Relaxed structures from a DFT study of these cases:
- dichlorobis(cyclopentadienyl)hafnium adsorbed on a full inhibitor layer of (dimethylamino)trimethylsilane (bound by SiMe3(NMe2) + H* → SiC3H9* + C2H7N; 2.8 per nm²) on amorphous SiO2 with 4.1 OH per nm²
- the reaction O-[C3H9Si]* + HfCp2Cl2 → O-Hf(C5H5)2Cl* + [C3H9Si]Cl (HfCp2Cl2 = dichlorobis(cyclopentadienyl)hafnium) at a full inhibitor layer of (dimethylamino)trimethylsilane (bound by SiMe3(NMe2) + H* → SiC3H9* + C2H7N; 2.8 per nm²) on amorphous SiO2 with 4.1 OH per nm²
- the reaction O-H* + HfCp2Cl2 → O-Hf(C5H5)2Cl* + HCl (HfCp2Cl2 = dichlorobis(cyclopentadienyl)hafnium) at a full inhibitor layer of (dimethylamino)trimethylsilane (bound by SiMe3(NMe2) + H* → SiC3H9* + C2H7N; 2.8 per nm²) on amorphous SiO2 with 4.1 OH per nm²
- the reaction O-H* + HfCp2Cl2 → O-Hf(C5H5)Cl2* + CpH (HfCp2Cl2 = dichlorobis(cyclopentadienyl)hafnium) at a full inhibitor layer of (dimethylamino)trimethylsilane (bound by SiMe3(NMe2) + H* → SiC3H9* + C2H7N; 2.8 per nm²) on amorphous SiO2 with 4.1 OH per nm²
- dichlorobis(cyclopentadienyl)hafnium adsorbed on a full inhibitor layer of (dimethylamino)trimethylsilane (bound by SiMe3(NMe2) + H* → SiC3H9* + C2H7N; 2.8 per nm²), less one molecule per cell, on amorphous SiO2 with 4.1 OH per nm²
- the reaction O-H* + HfCp2Cl2 → O-Hf(C5H5)2Cl* + HCl (HfCp2Cl2 = dichlorobis(cyclopentadienyl)hafnium) at a full inhibitor layer of (dimethylamino)trimethylsilane (bound by SiMe3(NMe2) + H* → SiC3H9* + C2H7N; 2.8 per nm²), less one molecule per cell, on amorphous SiO2 with 4.1 OH per nm²
- the reaction O-H* + HfCp2Cl2 → O-Hf(C5H5)Cl2* + CpH (HfCp2Cl2 = dichlorobis(cyclopentadienyl)hafnium) at a full inhibitor layer of (dimethylamino)trimethylsilane (bound by SiMe3(NMe2) + H* → SiC3H9* + C2H7N; 2.8 per nm²), less one molecule per cell, on amorphous SiO2 with 4.1 OH per nm²
- the reaction O-[C3H9Si]* + HfCp2Cl2 → O-Hf(C5H5)2Cl* + [C3H9Si]Cl (HfCp2Cl2 = dichlorobis(cyclopentadienyl)hafnium) at a full inhibitor layer of (dimethylamino)trimethylsilane (bound by SiMe3(NMe2) + H* → SiC3H9* + C2H7N; 2.8 per nm²), less one molecule per cell, on amorphous SiO2 with 4.1 OH per nm²

They can include metastable forms and reference structures, such as a clean host or a free molecule. Learned potentials proposed many of the starting structures, and made any amorphous part.

A slab (C22Cl2H54HfO60Si33), relaxed in r2SCAN+rVV10 with the first 34 atoms held:
172
Lattice="12.0481 0 0 -0.1842 12.0409 0 0 0 30" pbc="T T F"
H 6.495 8.504 6
H 1.397 2.37 6.221
H 5.891 4.253 6.189
H 11.44 11.547 6.235
O 0.269 11.591 6.618
O 0.771 2.226 6.933
O 8.161 3.645 7.092
H 10.633 4.226 7.212
Si 6.606 3.958 7.436
Si 6.571 8.685 7.449
Si 0.771 0.764 7.654
O 7.192 10.182 7.744
H 2.94 4.14 7.884
Si 9.444 3.98 8.027
O 5.941 2.668 8.148
O 7.549 7.546 8.092
O 5.076 8.57 8.086
O 2.237 0.405 8.21
O 6.488 5.182 8.481
O 9.145 0.083 8.704
O 11.695 0.874 8.784
O 9.067 5.368 8.81
O 3.884 10.753 8.875
O 9.703 2.679 8.951
Si 7.654 6.183 8.968
Si 7.948 10.878 9.001
Si 3.326 0.06 9.346
Si 10.2 1.178 9.301
Si 4.285 9.267 9.312
O 8.806 9.659 9.647
O 2.968 8.441 9.835
O 6.863 11.426 10.101
O 5.329 9.28 10.562
O 2.308 11.819 10.685
Si 3.004 4.32 9.328
O 3.022 5.911 9.484
Si 5.344 2.519 9.642
O 4.469 1.161 9.662
O 4.357 3.737 9.992
O 1.77 3.655 10.139
O 7.409 6.391 10.593
Si 2.829 7.037 10.597
O 6.574 2.651 10.68
O 10.353 1.071 10.899
Si 9.236 9.481 11.206
O 1.37 6.804 11.288
O 10.714 10.043 11.463
O 9.104 3.181 11.64
O 11.748 3.271 11.587
O 4.102 7.06 11.619
Si 1.308 3.367 11.664
Si 7.148 11.481 11.707
O 9.038 7.981 11.752
Si 10.476 2.341 11.91
Si 7.654 2.492 11.858
Si 4.968 8.42 11.921
O 7.891 0.903 12.047
Si 7.706 7.086 12.048
Si 1.975 0.353 12.097
O 8.26 10.402 12.09
O 1.996 1.981 12.174
O 0.273 11.939 12.333
O 6.411 7.988 12.483
O 1.701 4.63 12.642
Si 1.174 6.177 12.785
Si 11.393 10.702 12.776
O 5.977 11.135 12.768
O 3.996 9.313 12.855
O 2.719 11.687 13.211
O 7.159 3.019 13.286
O 0.314 9.501 13.272
O 10.679 1.79 13.4
H 4.625 2.938 13.421
O 7.997 6.233 13.419
O 11.79 6.137 13.559
O 1.975 7.301 13.666
Si 3.368 10.376 13.897
O 10.311 11.287 13.862
H 3.23 3.59 14.249
H 5.882 5.609 14.33
Si 1.203 8.614 14.287
C 4.108 2.959 14.382
Si 5.908 11.457 14.371
Si 10.16 0.739 14.515
O 6.099 0.997 14.495
H 3.775 1.948 14.612
Si 7.266 2.104 14.63
O 8.613 1.184 14.836
H 4.243 5.846 14.88
H 7.392 8.927 14.912
O 2.332 9.594 14.864
O 4.491 10.908 14.893
H 1.243 3.835 14.966
Cl 9.769 3.934 14.988
Si 11.35 6.719 15.043
Si 8.292 6.796 14.957
O 9.846 7.247 14.952
C 5.236 5.531 15.208
O 7.336 8.043 15.297
H 1.812 0.792 15.368
O 0.189 8.049 15.383
O 6.969 10.785 15.393
Si 5.152 3.748 15.709
O 6.709 3.086 15.783
H 8.93 4.73 15.756
O 10.977 0.824 15.892
H 2.692 6.797 15.869
C 1.245 3.646 16.041
H 5.576 6.226 15.972
H 0.356 3.038 16.236
H 2.125 3.065 16.284
O 8.167 5.811 16.288
O 11.662 5.792 16.325
C 1.755 0.384 16.379
H 2.094 11.469 16.388
H 10.986 9.935 16.454
C 2.364 6.541 16.872
Si -0.001 0.179 16.984
H 4.732 0.302 16.983
H 2.301 1.066 17.033
Si 1.043 5.228 16.976
H 4.708 9.46 16.96
Si 6.615 10.924 17.057
H 8.146 2.902 17.2
H 8.459 8.631 17.165
H 6.167 1.295 17.285
H 1.965 7.451 17.332
C 11.53 10.408 17.273
H 3.947 2.452 17.443
C 4.409 3.438 17.393
H 3.25 6.254 17.442
H 6.093 8.465 17.368
H 0.426 9.868 17.375
C 5.703 0.329 17.477
H 9.066 10.744 17.451
H 3.66 4.187 17.642
H 10.852 7.505 17.613
C 5.628 9.428 17.551
H 8.63 0.329 17.698
H 10.587 3.816 17.729
C 8.24 11.31 17.868
C 8.471 3.308 18.138
C 8.793 8.214 18.098
H 5.173 3.493 18.163
H 10.961 10.25 18.19
C 10.048 7.595 18.322
C 9.763 3.811 18.424
Hf 8.301 5.812 18.395
H 0.142 2.112 18.539
H 5.526 0.264 18.557
C 11.838 1.082 18.598
H 5.33 9.489 18.602
C 0.916 4.927 18.814
Cl 5.944 6.029 18.83
H 10.798 1.092 18.932
H 8.22 11.135 18.946
H 0.225 4.149 19.122
H 1.913 4.623 19.15
C 7.669 3.492 19.276
H 0.679 5.852 19.345
C 8.056 8.142 19.294
H 0.385 0.575 19.364
H 6.629 3.235 19.375
H 7.052 8.495 19.444
C 10.075 7.144 19.653
C 9.759 4.267 19.76
H 10.907 6.665 20.135
C 8.829 7.445 20.248
C 8.455 4.111 20.275
H 10.601 4.658 20.302
H 8.121 4.394 21.262
H 8.528 7.207 21.257

A slab (C22ClH53HfO60Si33), relaxed in r2SCAN+rVV10 with the first 34 atoms held:
170
Lattice="12.0481 0 0 -0.1842 12.0409 0 0 0 30" pbc="T T F"
H 6.495 8.504 6
H 1.397 2.37 6.221
H 5.891 4.253 6.189
H 11.44 11.547 6.235
O 0.269 11.591 6.618
O 0.771 2.226 6.933
O 8.161 3.645 7.092
H 10.633 4.226 7.212
Si 6.606 3.958 7.436
Si 6.571 8.685 7.449
Si 0.771 0.764 7.654
O 7.192 10.182 7.744
H 2.94 4.14 7.884
Si 9.444 3.98 8.027
O 5.941 2.668 8.148
O 7.549 7.546 8.092
O 5.076 8.57 8.086
O 2.237 0.405 8.21
O 6.488 5.182 8.481
O 9.145 0.083 8.704
O 11.695 0.874 8.784
O 9.067 5.368 8.81
O 3.884 10.753 8.875
O 9.703 2.679 8.951
Si 7.654 6.183 8.968
Si 7.948 10.878 9.001
Si 3.326 0.06 9.346
Si 10.2 1.178 9.301
Si 4.285 9.267 9.312
O 8.806 9.659 9.647
O 2.968 8.441 9.835
O 6.863 11.426 10.101
O 5.329 9.28 10.562
O 2.308 11.819 10.685
Si 3.021 4.319 9.319
O 3.067 5.912 9.448
Si 5.348 2.514 9.645
O 4.471 1.158 9.66
O 4.364 3.733 9.996
O 1.779 3.658 10.12
O 7.393 6.389 10.579
Si 2.84 7.024 10.567
O 6.564 2.636 10.701
O 10.349 1.095 10.91
O 1.361 6.76 11.203
Si 9.219 9.474 11.211
O 10.689 10.055 11.481
O 9.084 3.202 11.63
O 11.751 3.291 11.555
Si 1.314 3.367 11.643
O 4.098 7.05 11.607
O 9.024 7.971 11.749
Si 7.136 11.482 11.71
Si 10.468 2.384 11.903
Si 7.646 2.494 11.881
Si 4.964 8.41 11.918
Si 7.696 7.062 12.035
Si 1.959 0.347 12.093
O 7.885 0.902 12.075
O 8.235 10.389 12.093
O 1.986 1.977 12.16
O 0.248 11.955 12.326
O 6.406 7.97 12.481
O 1.724 4.63 12.614
Si 1.156 6.167 12.71
Si 11.336 10.751 12.792
O 5.951 11.128 12.751
O 3.986 9.297 12.852
O 2.677 11.657 13.213
O 7.176 3.036 13.318
O 7.988 6.14 13.348
O 10.644 1.941 13.44
H 4.615 2.925 13.411
O 0.196 9.551 13.384
O 11.763 6.083 13.454
O 1.91 7.343 13.56
O 10.239 11.403 13.821
Si 3.338 10.347 13.896
H 3.196 3.54 14.221
H 5.906 5.497 14.347
Si 1.142 8.601 14.283
C 4.081 2.922 14.363
Si 5.89 11.425 14.361
Si 10.153 0.837 14.524
O 6.108 0.965 14.478
H 3.758 1.902 14.571
Si 7.214 2.114 14.66
H 4.248 5.809 14.784
H 7.419 8.786 14.766
O 8.635 1.337 14.906
H 1.125 3.584 14.881
Si 8.284 6.656 14.911
O 9.838 7.125 14.871
O 2.298 9.557 14.854
O 4.463 10.896 14.881
Si 11.337 6.615 14.961
C 5.207 5.482 15.187
O 7.366 7.948 15.235
O 0.184 7.918 15.368
O 6.951 10.742 15.369
H 1.879 0.486 15.458
H 2.61 6.643 15.631
Si 5.083 3.712 15.724
O 6.639 3.057 15.82
O 11.005 0.865 15.88
H 5.532 6.197 15.939
C 1.193 3.431 15.96
O 11.627 5.554 16.136
H 0.318 2.838 16.236
H 2.084 2.855 16.168
O 8.149 5.669 16.179
H 10.768 9.937 16.265
C 1.73 0.239 16.511
H 8.98 2.98 16.616
C 2.34 6.365 16.644
H 2.063 11.339 16.706
Si 1.028 5.053 16.826
H 4.717 9.221 16.84
Si 11.977 0.079 16.984
Si 6.557 10.776 17.032
H 4.601 0.043 17.064
H 2.216 1.014 17.102
H 8.64 8.469 17.107
H 0.256 9.721 17.084
C 11.383 10.305 17.089
H 6.003 1.114 17.168
H 3.254 6.059 17.156
H 1.977 7.264 17.151
H 6.144 8.298 17.279
H 3.913 2.299 17.359
C 4.294 3.321 17.372
C 5.606 0.147 17.47
C 5.619 9.231 17.458
H 3.465 3.988 17.593
H 10.96 7.228 17.624
H 8.983 10.578 17.561
H 8.554 0.182 17.715
C 8.916 3.209 17.663
C 8.144 11.169 17.905
C 8.908 7.993 18.035
H 10.867 10.073 18.02
H 10.947 3.967 18.063
H 6.815 2.759 18.184
H 4.988 3.419 18.202
Hf 8.324 5.567 18.194
C 10.121 7.307 18.292
C 9.964 3.754 18.431
C 7.785 3.101 18.487
H 5.291 9.262 18.501
H 5.529 0.157 18.563
C 11.717 0.869 18.646
H 0.045 1.892 18.675
C 0.981 4.911 18.698
Cl 5.978 5.77 18.762
H 10.666 0.884 18.94
H 2.025 4.898 19.022
H 8.055 11.034 18.985
H 0.497 4.045 19.143
H 0.544 5.816 19.126
C 8.103 7.891 19.182
H 7.106 8.275 19.295
H 0.221 0.293 19.396
C 10.059 6.797 19.605
C 8.139 3.554 19.783
C 9.492 3.928 19.758
H 10.837 6.247 20.104
C 8.798 7.124 20.145
H 7.475 3.619 20.631
H 10.059 4.296 20.597
H 8.428 6.845 21.121

A slab (C22Cl2H54HfO60Si33), relaxed in r2SCAN+rVV10 with the first 34 atoms held:
172
Lattice="12.0481 0 0 -0.1842 12.0409 0 0 0 30" pbc="T T F"
H 6.495 8.504 6
H 1.397 2.37 6.221
H 5.891 4.253 6.189
H 11.44 11.547 6.236
O 0.269 11.591 6.618
O 0.771 2.226 6.933
O 8.161 3.645 7.092
H 10.633 4.226 7.212
Si 6.606 3.958 7.436
Si 6.571 8.685 7.449
Si 0.771 0.764 7.654
O 7.192 10.182 7.744
H 2.94 4.14 7.884
Si 9.444 3.98 8.027
O 5.941 2.668 8.148
O 7.549 7.546 8.092
O 5.076 8.57 8.086
O 2.237 0.405 8.21
O 6.488 5.182 8.481
O 9.145 0.083 8.704
O 11.695 0.874 8.784
O 9.067 5.368 8.81
O 3.884 10.753 8.875
O 9.703 2.679 8.951
Si 7.654 6.183 8.968
Si 7.948 10.878 9.001
Si 3.326 0.06 9.346
Si 10.2 1.178 9.301
Si 4.285 9.267 9.312
O 8.806 9.659 9.647
O 2.968 8.441 9.835
O 6.863 11.426 10.101
O 5.329 9.28 10.562
O 2.308 11.819 10.685
Si 3.021 4.306 9.321
O 3.033 5.9 9.458
Si 5.348 2.512 9.64
O 4.466 1.161 9.66
O 4.377 3.741 9.997
O 1.795 3.601 10.108
O 7.384 6.394 10.579
Si 2.849 7.023 10.574
O 6.583 2.615 10.672
O 10.366 1.116 10.909
Si 9.214 9.485 11.215
O 1.397 6.77 11.266
O 10.667 10.097 11.504
O 9.084 3.21 11.636
Si 1.355 3.339 11.645
O 11.784 3.306 11.579
O 4.124 7.039 11.591
O 9.051 7.964 11.691
Si 7.126 11.48 11.706
Si 10.484 2.41 11.896
Si 7.652 2.48 11.859
Si 4.977 8.403 11.92
Si 7.719 7.085 12.025
Si 1.972 0.315 12.11
O 7.906 0.891 12.07
O 8.2 10.368 12.099
O 2 1.942 12.174
O 0.264 11.929 12.369
O 6.419 7.974 12.497
O 1.856 4.593 12.581
O 5.904 11.168 12.72
Si 1.25 6.109 12.751
Si 11.325 10.745 12.833
O 3.986 9.254 12.878
O 2.696 11.612 13.223
O 7.11 3.002 13.277
O 8.044 6.173 13.337
O 10.636 1.963 13.432
H 4.349 2.898 13.409
O 0.153 9.512 13.409
O 11.883 5.901 13.509
O 1.916 7.303 13.654
Si 3.321 10.292 13.925
O 10.253 11.431 13.872
H 5.924 5.418 14.128
Si 1.075 8.551 14.324
Si 5.872 11.396 14.34
C 3.987 2.826 14.437
H 4.204 5.643 14.365
O 6.082 0.934 14.542
Si 10.129 0.878 14.518
H 3.02 3.338 14.461
Si 7.177 2.105 14.631
H 3.819 1.78 14.678
O 8.668 8.341 14.679
Si 8.508 6.739 14.832
H 7.983 9.011 14.796
O 8.603 1.358 14.884
C 5.143 5.448 14.89
O 2.238 9.536 14.872
O 4.473 10.825 14.904
Si 11.552 6.312 15.07
O 9.976 6.121 15.155
O 7.017 10.691 15.237
H 1.843 0.634 15.324
O 0.039 7.842 15.341
Si 5.07 3.746 15.638
H 5.354 6.268 15.57
O 6.644 3.111 15.766
O 10.91 1.013 15.907
H 3.081 6.223 15.949
H 1.648 2.18 16.143
O 7.668 6.226 16.124
O 0.239 5.429 16.21
H 11.481 10.186 16.21
C 1.644 1.099 16.293
H 8.657 4.135 16.458
H 2.557 7.734 16.683
C 2.736 6.673 16.875
H 6.558 8.289 16.879
Si 6.863 10.741 16.932
Si 0.029 0.486 16.965
H 2.476 0.839 16.951
H 9.6 2.809 16.996
H 9.317 10.625 17.014
H 5.04 9.132 17.141
C -0.115 10.669 17.079
H 6.184 1.046 17.207
H 0.918 10.32 17.151
H 4.674 11.926 17.2
C 4.367 3.473 17.333
H 3.92 2.478 17.368
C 9.051 3.687 17.382
C 6.1 9.125 17.406
C 5.889 0.045 17.518
H 8.897 0.175 17.503
Si 1.189 5.901 17.528
H 3.594 4.199 17.56
H 3.551 6.614 17.597
C 8.546 11.139 17.585
H 10.856 4.999 17.767
Cl 9.396 7.989 17.779
H 1.583 3.456 18.043
H 11.394 10.306 17.956
H 7.14 2.703 18.113
H 5.11 3.546 18.123
Hf 8.052 6.066 18.096
H 0.153 8.084 18.123
C 9.983 4.535 18.19
C 8.014 3.277 18.369
H 6.168 8.941 18.48
H 5.908 0.018 18.613
C 11.653 1.223 18.619
H 11.525 2.305 18.565
C 1.409 4.38 18.59
C 0.416 7.166 18.645
H 8.654 10.848 18.632
Cl 5.761 6.026 18.673
H 10.731 0.786 19.01
H 0.522 4.243 19.213
H 11.59 6.824 19.198
H 0.397 1.026 19.346
H 2.25 4.529 19.272
H 1.19 7.41 19.383
C 9.594 4.497 19.503
C 8.37 3.723 19.605
H 7.564 7.728 19.944
H 10.076 4.98 20.344
C 8.194 6.956 20.398
H 7.839 3.568 20.53
H 10.157 8.047 20.451
C 9.491 7.337 20.916
H 6.627 5.65 21.354
C 7.624 6.062 21.392
C 9.721 6.637 22.078
C 8.567 5.84 22.368
H 10.623 6.677 22.675
H 8.458 5.18 23.219

A slab (C17Cl2H48HfO60Si33), relaxed in r2SCAN+rVV10 with the first 34 atoms held:
161
Lattice="12.0481 0 0 -0.1842 12.0409 0 0 0 30" pbc="T T F"
H 6.495 8.504 6
H 1.397 2.37 6.221
H 5.891 4.253 6.189
H 11.44 11.547 6.235
O 0.269 11.591 6.618
O 0.771 2.226 6.933
O 8.161 3.645 7.092
H 10.633 4.226 7.212
Si 6.606 3.958 7.436
Si 6.571 8.685 7.449
Si 0.771 0.764 7.654
O 7.192 10.182 7.744
H 2.94 4.14 7.884
Si 9.444 3.98 8.027
O 5.941 2.668 8.148
O 7.549 7.546 8.092
O 5.076 8.57 8.086
O 2.237 0.405 8.21
O 6.488 5.182 8.481
O 9.145 0.083 8.704
O 11.695 0.874 8.784
O 9.067 5.368 8.81
O 3.884 10.753 8.875
O 9.703 2.679 8.951
Si 7.654 6.183 8.968
Si 7.948 10.878 9.001
Si 3.326 0.06 9.346
Si 10.2 1.178 9.301
Si 4.285 9.267 9.312
O 8.806 9.659 9.647
O 2.968 8.441 9.835
O 6.863 11.426 10.101
O 5.329 9.28 10.562
O 2.308 11.819 10.685
Si 3.023 4.307 9.321
O 3.037 5.901 9.463
Si 5.349 2.51 9.641
O 4.466 1.161 9.658
O 4.379 3.74 9.997
O 1.796 3.605 10.109
O 7.386 6.396 10.578
Si 2.848 7.024 10.577
O 6.581 2.607 10.678
O 10.366 1.118 10.908
Si 9.206 9.492 11.217
O 1.393 6.772 11.268
O 10.656 10.102 11.512
O 9.079 3.212 11.639
Si 1.345 3.34 11.643
O 11.776 3.313 11.565
O 4.122 7.044 11.596
O 9.051 7.971 11.702
Si 7.117 11.486 11.705
Si 10.481 2.412 11.895
Si 7.651 2.473 11.866
Si 4.978 8.405 11.923
Si 7.722 7.086 12.018
Si 1.966 0.314 12.11
O 7.921 0.886 12.069
O 8.174 10.355 12.102
O 1.988 1.942 12.169
O 0.26 11.926 12.365
O 6.422 7.968 12.5
O 1.836 4.594 12.587
O 5.874 11.211 12.7
Si 1.232 6.111 12.752
Si 11.317 10.75 12.84
O 3.998 9.258 12.889
O 2.686 11.609 13.224
O 7.107 2.988 13.284
O 8.066 6.174 13.327
O 10.646 1.969 13.428
H 4.389 2.809 13.362
O 0.142 9.516 13.423
O 11.858 5.913 13.507
O 1.902 7.301 13.656
Si 3.322 10.297 13.932
O 10.239 11.44 13.866
H 5.86 5.418 14.009
H 4.139 5.618 14.283
Si 1.07 8.554 14.332
Si 5.873 11.395 14.328
C 4.002 2.779 14.383
H 3.031 3.281 14.367
Si 10.144 0.89 14.525
O 6.116 0.92 14.592
H 3.839 1.743 14.665
Si 7.188 2.114 14.657
H 7.956 8.956 14.677
C 5.093 5.444 14.786
Si 8.515 6.692 14.833
O 8.654 8.302 14.822
O 8.624 1.383 14.901
O 2.244 9.53 14.873
O 4.469 10.846 14.907
Si 11.562 6.305 15.08
O 7.033 10.618 15.136
O 9.984 6.129 15.221
H 1.919 0.766 15.42
H 5.3 6.283 15.446
O 0.039 7.839 15.352
Si 5.051 3.753 15.569
O 6.623 3.14 15.761
O 10.955 0.999 15.89
H 3.106 6.186 16.035
H 1.565 2.333 16.135
O 7.624 6.128 16.072
O 0.277 5.412 16.19
H 11.682 10.253 16.203
C 1.651 1.267 16.354
H 8.972 3.259 16.575
H 6.429 8.153 16.744
H 2.625 7.706 16.776
Si 6.974 10.565 16.836
H 9.365 9.979 16.879
Si 0.061 0.556 16.991
H 2.482 1.125 17.049
C 2.757 6.637 16.96
H 4.992 9.15 16.962
C 0.027 10.741 17.096
H 9.079 11.712 17.136
H 5.177 0.016 17.204
C 4.306 3.556 17.25
H 3.25 3.809 17.21
H 1.073 10.445 17.207
H 6.688 0.932 17.307
C 6.036 9.028 17.263
C 8.729 10.707 17.382
H 4.381 2.501 17.529
Si 1.159 5.901 17.547
C 6.031 12.018 17.536
C 8.933 3.607 17.593
H 10.783 4.799 17.719
H 3.55 6.53 17.702
H 11.518 10.344 17.945
H 4.764 4.154 18.034
Hf 7.875 5.783 17.983
H -0.017 8.061 17.965
H 1.434 3.462 18.138
C 9.902 4.422 18.21
H 6.058 8.824 18.333
H 6.993 2.816 18.354
C 7.903 3.366 18.534
H 8.832 10.568 18.459
C 11.589 1.234 18.64
H 11.406 2.307 18.61
C 0.293 7.199 18.556
H 6.031 11.905 18.626
C 1.341 4.412 18.66
Cl 8.977 7.727 18.674
H 10.668 0.748 18.973
Cl 5.838 6.095 19.143
H 11.473 6.828 19.097
H 0.477 4.338 19.324
H 2.227 4.533 19.289
H 1.018 7.551 19.298
H 0.309 1.042 19.395
C 9.494 4.66 19.548
C 8.265 4.003 19.747
H 10.009 5.274 20.27
H 7.667 4.032 20.645

A slab (C12H44O60Si33), relaxed in r2SCAN+rVV10 with the first 34 atoms held:
149
Lattice="12.0481 0 0 -0.1842 12.0409 0 0 0 27.5" pbc="T T F"
H 6.495 8.504 6
H 1.397 2.37 6.221
H 5.891 4.253 6.189
H 11.44 11.547 6.235
O 0.269 11.591 6.618
O 0.771 2.226 6.933
O 8.161 3.645 7.092
H 10.633 4.226 7.212
Si 6.606 3.958 7.436
Si 6.571 8.685 7.449
Si 0.771 0.764 7.654
O 7.192 10.182 7.743
H 2.94 4.14 7.884
Si 9.444 3.98 8.027
O 5.941 2.668 8.148
O 7.549 7.546 8.092
O 5.076 8.57 8.086
O 2.237 0.405 8.21
O 6.488 5.182 8.481
O 9.145 0.083 8.704
O 11.695 0.874 8.784
O 9.067 5.368 8.81
O 3.884 10.753 8.875
O 9.703 2.679 8.951
Si 7.654 6.183 8.968
Si 7.948 10.878 9
Si 3.326 0.06 9.347
Si 10.2 1.178 9.301
Si 4.285 9.267 9.312
O 8.806 9.659 9.647
O 2.968 8.441 9.835
O 6.863 11.426 10.101
O 5.329 9.28 10.562
O 2.308 11.819 10.685
Si 3.013 4.296 9.328
O 3.042 5.893 9.457
O 4.472 1.159 9.659
Si 5.359 2.511 9.66
O 4.373 3.735 9.992
O 1.792 3.607 10.145
O 7.304 6.461 10.515
Si 2.868 7.02 10.568
O 6.535 2.62 10.776
O 10.349 1.1 10.904
Si 9.182 9.476 11.223
O 1.422 6.775 11.266
O 10.652 10.035 11.523
O 11.738 3.28 11.582
O 4.136 7.043 11.591
O 9.04 3.166 11.73
Si 1.307 3.319 11.668
O 9.015 7.957 11.729
Si 7.097 11.485 11.718
Si 10.451 2.364 11.928
Si 4.988 8.401 11.926
Si 7.603 2.45 11.979
Si 7.679 7.063 11.959
Si 1.971 0.295 12.113
O 7.923 0.87 12.08
O 8.155 10.349 12.102
O 1.967 1.926 12.209
O 0.283 11.846 12.35
O 6.422 7.946 12.52
O 1.755 4.57 12.635
Si 1.219 6.11 12.734
Si 11.378 10.646 12.828
O 5.867 11.287 12.755
O 4.025 9.256 12.905
O 7.991 5.897 13.013
O 2.703 11.593 13.219
O 11.764 6.079 13.341
O 10.715 1.821 13.416
O 0.219 9.399 13.365
O 7.077 2.862 13.459
O 1.954 7.21 13.697
Si 3.341 10.293 13.944
O 10.35 11.29 13.926
Si 1.141 8.488 14.335
O 9.41 4.153 14.399
Si 5.89 11.357 14.402
Si 10.239 0.756 14.531
Si 8.653 5.596 14.455
O 6.156 0.855 14.848
Si 7.317 1.977 14.818
O 9.736 6.77 14.802
O 8.7 1.135 14.873
H 4.187 3.13 14.922
Si 11.319 6.482 14.866
O 2.273 9.497 14.884
O 4.452 10.855 14.947
H 10.177 4.044 14.974
H 5.851 7.535 15.03
H 1.835 0.471 15.133
O 6.999 10.417 15.081
H 4.821 4.762 15.174
O 0.099 7.797 15.371
O 7.546 5.586 15.629
C 4.409 3.885 15.681
O 11.055 0.958 15.898
H 7.372 4.667 15.898
O 11.638 5.264 15.878
H 4.579 8.411 15.904
C 5.601 8.033 15.967
O 7.051 2.911 16.119
H 3.463 4.179 16.141
H 9.193 8.868 16.06
H 11.462 10.075 16.095
C 1.813 0.728 16.192
H 2.058 1.789 16.267
Si 6.792 9.397 16.397
H 2.612 0.162 16.676
H 5.626 7.267 16.745
Si 0.151 0.316 16.911
Si 5.603 3.221 16.943
C 8.474 8.765 16.871
H 4.759 0.899 17.044
C 11.76 10.521 17.043
H 8.416 7.705 17.128
H 10.223 3.055 17.379
H 0.624 10.019 17.374
H 1.485 3.534 17.51
Si 11.613 5.117 17.546
H 9.244 4.498 17.657
H 8.855 9.309 17.738
H 5.081 10.708 17.654
C 4.969 1.686 17.767
H 1.995 5.199 17.808
H 10.972 10.288 17.762
C 6.102 10.369 17.833
C 10.178 3.998 17.93
H 6.405 5.407 17.852
C 1.231 4.453 18.041
H 10.475 7.288 17.951
H 6.721 11.241 18.056
H 0.169 7.442 18.152
H 4.039 1.917 18.296
C 6.034 4.465 18.258
C 11.366 6.784 18.331
H 5.68 1.301 18.5
C 11.977 1.042 18.611
H 0.106 2.115 18.655
H 6.092 9.737 18.726
H 6.797 4.06 18.929
H 5.148 4.682 18.86
H 10.968 0.849 18.985
H 10.125 3.759 18.995
H 1.281 4.25 19.113
H 0.633 0.56 19.297
H 11.246 6.671 19.412
